Relaxed structures from a DFT study of SiH2N(CH3)2 adsorbed on Si-terminated tetragonal MoSi2(112)

They can include metastable forms and reference structures, such as a clean host or a free molecule. Learned potentials proposed many of the starting structures, and made any amorphous part.

A slab (C2H8Mo24NSi61), relaxed in rev-vdW-DF2 with the first 48 atoms held:
96
Lattice="12.8556 0 0 -3.222 9.6417 0 0 0 25" pbc="T T F"
Si 3.178 3.18 6
Si 9.606 3.18 6
Si -0.039 6.394 6
Si 6.389 6.394 6
Si 3.172 9.608 6
Si 9.6 9.608 6
Si 5.609 2.397 6.673
Si 12.036 2.397 6.673
Si 2.392 5.611 6.673
Si 8.82 5.611 6.673
Si -0.825 8.825 6.673
Si 5.603 8.825 6.673
Mo 1.581 1.583 7.321
Mo 8.009 1.583 7.321
Mo 4.793 4.797 7.321
Mo 11.22 4.797 7.321
Mo 1.576 8.011 7.321
Mo 8.004 8.011 7.321
Si 3.982 0.769 7.968
Si 10.41 0.769 7.968
Si 0.765 3.983 7.968
Si 7.193 3.983 7.968
Si 3.977 7.197 7.968
Si 10.404 7.197 7.968
Si 3.196 3.199 8.641
Si 9.624 3.199 8.641
Si -0.02 6.413 8.641
Si 6.407 6.413 8.641
Si 3.191 9.627 8.641
Si 9.619 9.627 8.641
Mo 5.597 2.385 9.289
Mo 12.024 2.385 9.289
Mo 2.38 5.599 9.289
Mo 8.808 5.599 9.289
Mo -0.836 8.813 9.289
Mo 5.591 8.813 9.289
Si 1.57 1.571 9.937
Si 7.997 1.571 9.937
Si 4.781 4.785 9.937
Si 11.209 4.785 9.937
Si 1.564 7.999 9.937
Si 7.992 7.999 9.937
Si 4 0.787 10.609
Si 10.428 0.787 10.609
Si 0.784 4.001 10.609
Si 7.212 4.001 10.609
Si 3.995 7.215 10.609
Si 10.423 7.215 10.609
Mo 3.194 3.183 11.257
Mo 9.616 3.185 11.256
Mo -0.031 6.405 11.261
Mo 6.399 6.409 11.255
Mo 3.184 9.617 11.26
Mo 9.612 9.621 11.267
Si 5.611 2.403 11.85
Si -0.826 8.826 11.85
Si 12.027 2.407 11.852
Si 2.397 5.614 11.855
Si 8.818 5.624 11.851
Si 5.608 8.821 11.921
Si 1.611 1.586 12.691
Si 8.019 1.57 12.735
Si 4.796 4.785 12.747
Si 11.231 4.775 12.74
Si 1.583 7.991 12.726
Si 7.995 8.005 12.752
Mo 4.001 7.226 13.149
Mo 4.023 0.808 13.177
Mo 10.467 0.826 13.218
Mo 0.815 4.018 13.159
Mo 7.231 4.028 13.168
Mo -2.404 7.23 13.175
Si 9.643 3.156 13.827
Si 6.429 6.397 13.849
Si 9.64 9.568 13.829
Si 3.207 3.163 13.858
Si -0.003 6.334 13.863
Si 3.221 9.596 13.851
Si 5.771 2.352 14.333
Si 9.031 5.513 14.336
Si 2.566 5.553 14.34
Si -0.568 8.693 14.32
Si -0.482 2.248 14.389
Si 5.664 8.714 14.509
Si 10.477 0.661 15.781
N 11.926 1.998 16.218
H 10.558 3.623 16.337
H 7.882 9.151 16.514
H 0.556 0.513 16.558
H 9.419 1.275 16.651
C 11.424 3.224 16.883
H -0.643 3.995 16.899
C 0.191 1.441 17.015
H 1.02 2.167 17.061
H 11.117 2.984 17.912
H -0.16 1.222 18.036

A slab (C2H8Mo24NSi61), relaxed in rev-vdW-DF2 with the first 48 atoms held:
96
Lattice="12.8556 0 0 -3.222 9.6417 0 0 0 25" pbc="T T F"
Si 3.178 3.18 6
Si 9.606 3.18 6
Si -0.039 6.394 6
Si 6.389 6.394 6
Si 3.172 9.608 6
Si 9.6 9.608 6
Si 5.609 2.397 6.673
Si 12.036 2.397 6.673
Si 2.392 5.611 6.673
Si 8.82 5.611 6.673
Si -0.825 8.825 6.673
Si 5.603 8.825 6.673
Mo 1.581 1.583 7.321
Mo 8.009 1.583 7.321
Mo 4.793 4.797 7.321
Mo 11.22 4.797 7.321
Mo 1.576 8.011 7.321
Mo 8.004 8.011 7.321
Si 3.982 0.769 7.968
Si 10.41 0.769 7.968
Si 0.765 3.983 7.968
Si 7.193 3.983 7.968
Si 3.977 7.197 7.968
Si 10.404 7.197 7.968
Si 3.196 3.199 8.641
Si 9.624 3.199 8.641
Si -0.02 6.413 8.641
Si 6.407 6.413 8.641
Si 3.191 9.627 8.641
Si 9.619 9.627 8.641
Mo 5.597 2.385 9.289
Mo 12.024 2.385 9.289
Mo 2.38 5.599 9.289
Mo 8.808 5.599 9.289
Mo -0.836 8.813 9.289
Mo 5.591 8.813 9.289
Si 1.57 1.571 9.937
Si 7.997 1.571 9.937
Si 4.781 4.785 9.937
Si 11.209 4.785 9.937
Si 1.564 7.999 9.937
Si 7.992 7.999 9.937
Si 4 0.787 10.609
Si 10.428 0.787 10.609
Si 0.784 4.001 10.609
Si 7.212 4.001 10.609
Si 3.995 7.215 10.609
Si 10.423 7.215 10.609
Mo 3.178 3.191 11.293
Mo 9.617 3.188 11.265
Mo -0.023 6.389 11.266
Mo 6.395 6.399 11.262
Mo 3.183 9.614 11.266
Mo 9.613 9.624 11.271
Si 12.025 2.415 11.832
Si 5.602 8.833 11.849
Si 5.609 2.393 11.864
Si 2.377 5.637 11.851
Si 8.822 5.611 11.86
Si -0.811 8.816 11.864
Si 1.591 1.558 12.7
Si 8.022 1.564 12.732
Si 4.843 4.778 12.675
Si 11.217 4.777 12.727
Si 1.601 8.003 12.745
Si 8.005 7.981 12.715
Mo 4.023 0.804 13.178
Mo 10.45 0.802 13.168
Mo 7.242 4.025 13.177
Mo -2.405 7.228 13.163
Mo 4.043 7.253 13.171
Mo 0.791 4.031 13.25
Si 0.002 6.417 13.817
Si 9.633 9.518 13.843
Si 3.198 3.082 13.899
Si 9.661 3.143 13.858
Si 6.448 6.362 13.864
Si 3.221 9.573 13.867
Si -0.536 2.141 14.332
Si 5.882 2.271 14.349
Si 2.866 5.404 14.283
Si 5.863 8.717 14.327
Si 9.05 5.511 14.361
Si -0.623 8.739 14.38
Si 0.176 4.269 15.698
H 1.679 1.818 16.131
N -0.345 2.479 16.209
H -1.07 4.975 16.155
H 10.489 2.927 16.659
H 1.22 4.576 16.742
C 0.796 1.716 16.779
H 0.534 0.648 16.851
H 11.008 1.273 17.101
C 11.314 2.331 17.067
H 1.035 2.108 17.78
H 11.547 2.683 18.084

A slab (C2H8Mo24NSi61), relaxed in rev-vdW-DF2 with the first 48 atoms held:
96
Lattice="12.8556 0 0 -3.222 9.6417 0 0 0 25" pbc="T T F"
Si 3.178 3.18 6
Si 9.606 3.18 6
Si -0.039 6.394 6
Si 6.389 6.394 6
Si 3.172 9.608 6
Si 9.6 9.608 6
Si 5.609 2.397 6.673
Si 12.036 2.397 6.673
Si 2.392 5.611 6.673
Si 8.82 5.611 6.673
Si -0.825 8.825 6.673
Si 5.603 8.825 6.673
Mo 1.581 1.583 7.321
Mo 8.009 1.583 7.321
Mo 4.793 4.797 7.321
Mo 11.22 4.797 7.321
Mo 1.576 8.011 7.321
Mo 8.004 8.011 7.321
Si 3.982 0.769 7.968
Si 10.41 0.769 7.968
Si 0.765 3.983 7.968
Si 7.193 3.983 7.968
Si 3.977 7.197 7.968
Si 10.404 7.197 7.968
Si 3.196 3.199 8.641
Si 9.624 3.199 8.641
Si -0.02 6.413 8.641
Si 6.407 6.413 8.641
Si 3.191 9.627 8.641
Si 9.619 9.627 8.641
Mo 5.597 2.385 9.289
Mo 12.024 2.385 9.289
Mo 2.38 5.599 9.289
Mo 8.808 5.599 9.289
Mo -0.836 8.813 9.289
Mo 5.591 8.813 9.289
Si 1.57 1.571 9.937
Si 7.997 1.571 9.937
Si 4.781 4.785 9.937
Si 11.209 4.785 9.937
Si 1.564 7.999 9.937
Si 7.992 7.999 9.937
Si 4 0.787 10.609
Si 10.428 0.787 10.609
Si 0.784 4.001 10.609
Si 7.212 4.001 10.609
Si 3.995 7.215 10.609
Si 10.423 7.215 10.609
Mo 3.188 3.179 11.289
Mo 9.611 3.194 11.263
Mo -0.031 6.408 11.267
Mo 6.395 6.402 11.26
Mo 3.168 9.618 11.268
Mo 9.616 9.622 11.273
Si 8.824 5.614 11.847
Si -0.805 8.814 11.832
Si 5.64 2.376 11.851
Si 12.034 2.402 11.856
Si 2.389 5.608 11.866
Si 5.594 8.843 11.862
Si 1.561 1.595 12.704
Si 4.773 4.839 12.675
Si 11.201 4.806 12.726
Si 1.565 8.013 12.727
Si 7.975 8.009 12.713
Si 8 1.603 12.772
Mo 4.033 0.791 13.245
Mo 10.443 0.818 13.171
Mo 0.803 4.027 13.18
Mo 7.25 4.053 13.171
Mo 4.018 7.233 13.164
Mo 10.434 7.237 13.17
Si 12.732 0.004 13.848
Si 3.235 9.639 13.833
Si 3.086 3.2 13.893
Si 9.581 3.229 13.858
Si 6.377 6.432 13.855
Si -0.083 6.453 13.857
Si 11.924 2.641 14.348
Si 5.409 2.855 14.281
Si 8.772 5.802 14.334
Si -1.082 9.12 14.333
Si 2.266 5.882 14.362
Si 5.648 8.893 14.379
Si 4.289 0.156 15.684
H 1.863 1.697 16.13
H 1.748 8.533 16.133
N -0.732 9.305 16.207
H 4.618 1.189 16.733
H -0.32 7.274 16.654
C 1.749 0.816 16.779
H 0.678 0.573 16.857
H -1.959 7.826 17.111
C -0.896 8.112 17.067
H 2.151 1.049 17.778
H -0.53 8.338 18.081

A slab (C2H8Mo24NSi61), relaxed in rev-vdW-DF2 with the first 48 atoms held:
96
Lattice="12.8556 0 0 -3.222 9.6417 0 0 0 25" pbc="T T F"
Si 3.178 3.18 6
Si 9.606 3.18 6
Si -0.039 6.394 6
Si 6.389 6.394 6
Si 3.172 9.608 6
Si 9.6 9.608 6
Si 5.609 2.397 6.673
Si 12.036 2.397 6.673
Si 2.392 5.611 6.673
Si 8.82 5.611 6.673
Si -0.825 8.825 6.673
Si 5.603 8.825 6.673
Mo 1.581 1.583 7.321
Mo 8.009 1.583 7.321
Mo 4.793 4.797 7.321
Mo 11.22 4.797 7.321
Mo 1.576 8.011 7.321
Mo 8.004 8.011 7.321
Si 3.982 0.769 7.968
Si 10.41 0.769 7.968
Si 0.765 3.983 7.968
Si 7.193 3.983 7.968
Si 3.977 7.197 7.968
Si 10.404 7.197 7.968
Si 3.196 3.199 8.641
Si 9.624 3.199 8.641
Si -0.02 6.413 8.641
Si 6.407 6.413 8.641
Si 3.191 9.627 8.641
Si 9.619 9.627 8.641
Mo 5.597 2.385 9.289
Mo 12.024 2.385 9.289
Mo 2.38 5.599 9.289
Mo 8.808 5.599 9.289
Mo -0.836 8.813 9.289
Mo 5.591 8.813 9.289
Si 1.57 1.571 9.937
Si 7.997 1.571 9.937
Si 4.781 4.785 9.937
Si 11.209 4.785 9.937
Si 1.564 7.999 9.937
Si 7.992 7.999 9.937
Si 4 0.787 10.609
Si 10.428 0.787 10.609
Si 0.784 4.001 10.609
Si 7.212 4.001 10.609
Si 3.995 7.215 10.609
Si 10.423 7.215 10.609
Mo 3.205 3.208 11.318
Mo 9.616 3.183 11.258
Mo -0.03 6.406 11.26
Mo 6.402 6.405 11.253
Mo 3.189 9.623 11.282
Mo 9.606 9.616 11.26
Si 8.826 5.616 11.846
Si -0.83 8.818 11.849
Si 5.602 2.41 11.851
Si 12.027 2.399 11.857
Si 2.392 5.613 11.903
Si 5.603 8.822 11.858
Si 1.55 1.55 12.693
Si 8.03 1.575 12.705
Si 4.827 4.827 12.651
Si 11.219 4.78 12.741
Si 1.566 8.002 12.72
Si 8.006 7.997 12.723
Mo 4.01 0.802 13.16
Mo 10.445 0.804 13.179
Mo 0.807 4.015 13.168
Mo 7.234 4.011 13.154
Mo -2.413 7.232 13.178
Mo 4.015 7.238 13.162
Si -0.034 6.409 13.847
Si 6.414 6.36 13.848
Si 3.105 3.099 13.887
Si 9.634 3.168 13.853
Si 3.194 9.56 13.875
Si 9.615 9.605 13.861
Si 8.937 5.572 14.324
Si 5.782 8.727 14.344
Si -0.766 8.88 14.333
Si 5.883 2.226 14.368
Si -0.686 2.38 14.355
Si 2.331 5.758 14.436
Si 4.12 4.055 15.832
H 5.041 5.2 16.098
N 5.403 2.616 16.195
H 3.858 1.164 16.349
H 7.08 3.894 16.445
H 5.45 0.625 16.949
C 4.754 1.478 16.899
C 6.573 3.084 16.985
H 3.2 3.813 16.994
H 7.28 2.251 17.128
H 4.473 1.787 17.918
H 6.238 3.447 17.968
